Relaxed point defects in ZnAlAsSe (R3m)

Each is one defect in a periodic cell, named by the atoms that it adds and removes. Nearby atoms may have rearranged, and its site needn't be the most stable one. Unless it was free, the lattice is the bulk crystal's, which may come from another functional.

Co in place of one Al atom (Al11As12CoSe12Zn12, atomic moments summing to 1.9 μB), loosely relaxed in r2SCAN:
48
Lattice="-8.0216 2.3156 -6.543 -2.0054 -8.1047 -6.543 -10.027 1.1578 6.543" pbc="T T T"
As -10 -5.778 -10.658
Al -10.039 -3.455 -9.894
Se -10.036 -3.458 -7.458
Se -3.981 -6.954 -7.444
Se -14.04 -3.487 -7.442
Se -6.035 -3.494 -7.448
Se -8.008 0.02 -7.444
Zn -8.053 -4.656 -6.571
Zn -20.01 -4.612 -6.538
Zn -16.059 -4.642 -6.54
Zn -12.03 -4.627 -6.521
Zn -10.024 -1.146 -6.55
As -16.009 -4.659 -4.118
As -8.106 -4.687 -4.134
As -11.918 -4.633 -4.102
As -4.05 -4.632 -4.133
As -14.059 -1.175 -4.126
As -6.033 -1.202 -4.135
As -18.05 -1.121 -4.119
As -10.042 -1.145 -4.127
As -12.023 2.287 -4.127
Al -16.066 -2.334 -3.357
Al -12.047 -2.315 -3.352
Al -14.041 1.138 -3.353
Al -6.003 1.128 -3.354
Al -13.975 -5.788 -3.341
Co -10.021 -5.79 -3.288
Al -6.056 -5.832 -3.335
Al -8.073 -2.338 -3.332
Al -4.011 -2.321 -3.345
Al -10.003 1.166 -3.345
Se -9.996 -5.779 -0.922
Se -12.037 -2.311 -0.904
Se -8.03 -2.314 -0.895
Se -4.014 -2.316 -0.907
Se -14.036 1.144 -0.905
Se -6.01 1.136 -0.919
Se -10.019 1.166 -0.908
Zn -14.042 -3.478 -0.016
Zn -10.039 -3.492 0.002
Zn -6.031 -3.488 -0.006
Zn -16.046 -0.015 -0.019
Zn -12.026 0.003 -0.008
Zn -8.022 0.003 0.02
Zn -4.002 0.002 -0.007
As -12.019 0.003 2.417
As -7.962 0.094 2.44
Al -9.991 -1.111 3.202

Co in place of one Al atom (Al11As12CoSe12Zn12, charge +2), relaxed in r2SCAN:
48
Lattice="-8.0216 2.3156 -6.543 -2.0054 -8.1047 -6.543 -10.027 1.1578 6.543" pbc="T T T"
As -9.986 -5.771 -10.677
Al -10.041 -3.456 -9.901
Se -3.999 -6.954 -7.454
Se -8.013 0.001 -7.456
Se -14.016 -3.48 -7.391
Se -10.011 -3.462 -7.443
Se -6.041 -3.498 -7.431
Zn -16.028 -4.659 -6.569
Zn -11.972 -4.666 -6.579
Zn -8.042 -4.647 -6.565
Zn -6.032 -1.184 -6.551
Zn -4.032 -4.646 -6.547
Zn -14.035 -1.151 -6.52
Zn -10.029 -1.147 -6.549
As -11.856 -4.746 -4.09
As -8.126 -4.695 -4.068
As -16.007 -4.642 -4.137
As -4.049 -4.628 -4.125
As -14.044 -1.167 -4.104
As -10.031 -1.153 -4.128
As -6.028 -1.2 -4.128
As -18.036 -1.132 -4.134
As -12.029 2.304 -4.128
Al -6.001 1.13 -3.361
Al -10.006 1.168 -3.384
Al -14.008 -5.85 -3.34
Co -9.978 -5.765 -3.269
Al -6.015 -5.846 -3.294
Al -16.052 -2.328 -3.344
Al -12.01 -2.319 -3.331
Al -8.066 -2.291 -3.298
Al -4.031 -2.331 -3.323
Al -14.026 1.17 -3.332
Se -10.026 -5.792 -1.009
Se -12.047 -2.341 -0.904
Se -8.018 -2.292 -0.853
Se -4.01 -2.316 -0.894
Se -14.061 1.147 -0.904
Se -10.027 1.155 -0.929
Se -6.002 1.162 -0.903
Zn -12.039 -0.01 -0.052
Zn -10.038 -3.454 -0.023
Zn -4.009 -0.007 -0.008
Zn -0.015 -0.018 -0.019
Zn -8.022 0.066 -0.032
As -12.056 -0.019 2.374
As -8.03 0.201 2.457
Al -10.06 -1.111 3.201

Co in place of one Al atom (Al11As12CoSe12Zn12, charge -2, atomic moments summing to 1.9 μB), relaxed in r2SCAN:
48
Lattice="-8.0216 2.3156 -6.543 -2.0054 -8.1047 -6.543 -10.027 1.1578 6.543" pbc="T T T"
As -10.024 -5.794 -10.655
Al -10.021 -3.475 -9.876
Se -14.055 -3.478 -7.472
Se -6.001 -3.47 -7.456
Se -3.994 -6.952 -7.443
Se -10.025 -3.476 -7.444
Se -8.013 0.006 -7.445
Zn -19.967 -4.589 -6.547
Zn -16.117 -4.593 -6.548
Zn -12.071 -4.606 -6.488
Zn -8.005 -4.622 -6.464
Zn -14.062 -1.179 -6.549
Zn -10.024 -1.159 -6.536
As -8.127 -4.697 -4.076
As -16.046 -4.638 -4.114
As -11.988 -4.642 -4.094
As -4.001 -4.629 -4.124
As -18.051 -1.166 -4.113
As -14.029 -1.159 -4.123
As -10.021 -1.165 -4.112
As -6.004 -1.16 -4.121
As -12.029 2.317 -4.112
Co -10.099 -5.841 -3.374
Al -13.998 -5.745 -3.363
Al -6.066 -5.745 -3.389
Al -12.04 -2.357 -3.377
Al -8.004 -2.389 -3.386
Al -16.032 -2.315 -3.359
Al -3.983 -2.306 -3.358
Al -14.071 1.163 -3.378
Al -10.026 1.152 -3.34
Al -6.009 1.155 -3.334
Se -10.015 -5.787 -0.973
Se -12.012 -2.312 -0.912
Se -8.027 -2.333 -0.925
Se -4.011 -2.314 -0.911
Se -14.026 1.166 -0.914
Se -10.016 1.166 -0.9
Se -6.019 1.159 -0.902
Zn -10.026 -3.563 -0.004
Zn -14.016 -3.471 -0.011
Zn -16.028 0.009 -0.006
Zn -12.031 0.002 0.004
Zn -4.011 0.008 0.007
Zn -8.022 -0.045 0.052
As -12.007 0.01 2.433
As -8.004 0.03 2.446
Al -9.966 -1.155 3.178

Co in place of one Al atom (Al11As12CoSe12Zn12, charge -4), relaxed in r2SCAN:
48
Lattice="-8.0216 2.3156 -6.543 -2.0054 -8.1047 -6.543 -10.027 1.1578 6.543" pbc="T T T"
As -10.056 -5.812 -10.598
Al -10.025 -3.476 -9.85
Se -14.094 -3.482 -7.498
Se -5.957 -3.443 -7.47
Se -3.98 -6.953 -7.429
Se -10.041 -3.488 -7.424
Se -8.006 0.015 -7.431
Zn -19.944 -4.579 -6.49
Zn -16.157 -4.565 -6.511
Zn -10.019 -1.167 -6.529
Zn -12.136 -4.583 -6.407
Zn -7.971 -4.602 -6.444
As -16.047 -4.651 -4.073
As -8.221 -4.748 -4.073
As -3.996 -4.622 -4.117
As -18.06 -1.163 -4.071
As -14.024 -1.154 -4.132
As -10.03 -1.182 -4.106
As -5.994 -1.158 -4.112
As -12.048 2.319 -4.105
As -11.837 -4.744 -4.041
Al -13.936 -5.71 -3.372
Al -6.112 -5.714 -3.424
Al -12.045 -2.441 -3.414
Al -8.001 -2.441 -3.423
Al -16.017 -2.309 -3.369
Al -3.96 -2.293 -3.36
Al -14.148 1.203 -3.416
Al -10.062 1.132 -3.304
Al -6.012 1.153 -3.303
Co -10.041 -5.803 -3.238
Se -10.038 -5.801 -0.986
Se -8.053 -2.358 -0.953
Se -11.986 -2.325 -0.917
Se -4.023 -2.323 -0.91
Se -6.034 1.147 -0.877
Se -14.018 1.193 -0.92
Se -10.02 1.163 -0.872
Zn -10.017 -3.611 0.031
Zn -13.982 -3.466 -0.007
Zn -6.077 -3.51 -0.008
Zn -16.001 0.039 -0.002
Zn -12.035 -0.004 0.013
Zn -4.011 0.013 0.015
Zn -8.037 -0.109 0.141
As -11.99 0.018 2.448
As -8.021 0.216 2.507
Al -9.904 -1.122 3.17

Co in place of one Al atom (Al11As12CoSe12Zn12, charge -3, atomic moments summing to 1.4 μB), loosely relaxed in r2SCAN:
48
Lattice="-8.0216 2.3156 -6.543 -2.0054 -8.1047 -6.543 -10.027 1.1578 6.543" pbc="T T T"
As -10.041 -5.806 -10.641
Al -10.014 -3.482 -9.871
Se -3.988 -6.95 -7.453
Se -14.049 -3.478 -7.483
Se -5.979 -3.464 -7.463
Se -8.002 0.003 -7.453
Se -10.021 -3.486 -7.437
Zn -16.134 -4.573 -6.557
Zn -19.951 -4.584 -6.542
Zn -7.981 -4.617 -6.46
Zn -14.067 -1.183 -6.544
Zn -10.006 -1.161 -6.538
Zn -12.083 -4.612 -6.449
As -11.923 -4.688 -4.063
As -8.121 -4.697 -4.077
As -16.056 -4.641 -4.118
As -3.981 -4.617 -4.116
As -18.056 -1.176 -4.117
As -14.026 -1.16 -4.119
As -10.017 -1.171 -4.115
As -5.981 -1.153 -4.113
As -12.032 2.319 -4.116
Co -10.033 -5.803 -3.383
Al -13.977 -5.729 -3.387
Al -6.059 -5.737 -3.41
Al -12.028 -2.393 -3.401
Al -7.992 -2.391 -3.411
Al -16.029 -2.316 -3.372
Al -3.957 -2.294 -3.356
Al -14.096 1.187 -3.402
Al -10.041 1.142 -3.333
Al -6.009 1.161 -3.329
Se -10.028 -5.799 -1.018
Se -11.997 -2.317 -0.92
Se -8.022 -2.337 -0.941
Se -4.006 -2.317 -0.906
Se -14.017 1.175 -0.922
Se -10.014 1.157 -0.896
Se -6.022 1.156 -0.896
Zn -10.012 -3.593 -0.015
Zn -13.992 -3.471 -0.007
Zn -16.009 0.019 -0.003
Zn -12.034 -0.005 0.007
Zn -4.003 0.016 0.005
Zn -8.024 -0.07 0.094
As -11.993 0.014 2.438
As -8.011 0.108 2.48
Al -9.938 -1.148 3.156

Co in place of one Al atom (Al11As12CoSe12Zn12, charge -1, atomic moments summing to 2.6 μB), relaxed in r2SCAN:
48
Lattice="-8.0216 2.3156 -6.543 -2.0054 -8.1047 -6.543 -10.027 1.1578 6.543" pbc="T T T"
As -10.026 -5.795 -10.658
Al -10.02 -3.475 -9.884
Se -4.001 -6.959 -7.453
Se -14.035 -3.486 -7.454
Se -6.011 -3.476 -7.456
Se -8.023 0.003 -7.452
Se -10.025 -3.474 -7.448
Zn -20.014 -4.617 -6.543
Zn -16.076 -4.618 -6.543
Zn -12.04 -4.64 -6.51
Zn -8.018 -4.627 -6.509
Zn -14.058 -1.177 -6.548
Zn -10.031 -1.159 -6.542
As -11.978 -4.666 -4.102
As -8.056 -4.656 -4.102
As -16.037 -4.639 -4.117
As -4.003 -4.635 -4.128
As -18.049 -1.155 -4.117
As -14.036 -1.162 -4.125
As -10.024 -1.165 -4.119
As -6.012 -1.157 -4.126
As -12.035 2.315 -4.119
Al -14.004 -5.775 -3.365
Al -6.03 -5.772 -3.363
Al -12.034 -2.351 -3.37
Al -16.039 -2.318 -3.359
Al -8.011 -2.344 -3.363
Al -4.005 -2.317 -3.355
Al -14.065 1.165 -3.369
Al -10.031 1.151 -3.35
Co -10.01 -5.784 -3.307
Al -6.009 1.157 -3.34
Se -10.022 -5.786 -0.909
Se -12.031 -2.318 -0.912
Se -8.025 -2.319 -0.911
Se -4.017 -2.318 -0.911
Se -10.025 1.15 -0.913
Se -14.035 1.158 -0.911
Se -6.017 1.16 -0.903
Zn -14.033 -3.483 -0.013
Zn -10.033 -3.508 -0.001
Zn -16.043 0.001 -0.011
Zn -12.036 -0.005 -0.001
Zn -8.025 -0.017 0.038
Zn -4.014 0.001 0.001
As -12.03 -0.004 2.424
As -8.019 0.056 2.444
Al -9.994 -1.142 3.179

Co in place of one Al atom (Al11As12CoSe12Zn12, charge +1, atomic moments summing to 1.1 μB), loosely relaxed in r2SCAN:
48
Lattice="-8.0216 2.3156 -6.543 -2.0054 -8.1047 -6.543 -10.027 1.1578 6.543" pbc="T T T"
As -9.981 -5.771 -10.677
Al -10.037 -3.454 -9.903
Se -3.991 -6.942 -7.454
Se -8.003 0.004 -7.456
Se -14.016 -3.49 -7.416
Se -10.01 -3.458 -7.448
Se -6.033 -3.496 -7.44
Zn -16.047 -4.654 -6.58
Zn -8.039 -4.652 -6.559
Zn -6.018 -1.177 -6.556
Zn -11.979 -4.643 -6.536
Zn -14.04 -1.164 -6.545
Zn -10.021 -1.142 -6.547
As -16.012 -4.652 -4.143
As -8.112 -4.697 -4.089
As -11.89 -4.625 -4.065
As -4.046 -4.629 -4.126
As -14.055 -1.178 -4.125
As -6.025 -1.207 -4.13
As -18.042 -1.133 -4.139
As -10.029 -1.141 -4.124
As -12.01 2.29 -4.125
Al -16.061 -2.336 -3.353
Al -5.997 1.123 -3.366
Al -9.988 1.17 -3.361
Al -13.981 -5.793 -3.348
Co -10.022 -5.796 -3.319
Al -6.034 -5.841 -3.316
Al -12.038 -2.287 -3.342
Al -8.066 -2.323 -3.317
Al -4.004 -2.321 -3.337
Al -14.008 1.124 -3.347
Se -10.021 -5.795 -1.005
Se -12.037 -2.31 -0.901
Se -8.022 -2.302 -0.874
Se -4.005 -2.315 -0.902
Se -14.033 1.135 -0.907
Se -9.998 1.165 -0.902
Se -5.991 1.153 -0.912
Zn -14.043 -3.475 -0.007
Zn -10.041 -3.487 -0.032
Zn -12.018 0.006 -0.009
Zn -7.996 0.035 0.007
Zn -3.993 -0.004 -0.006
As -12.013 0.004 2.412
As -7.935 0.108 2.476
Al -9.994 -1.117 3.193
Zn -10.023 1.153 6.518
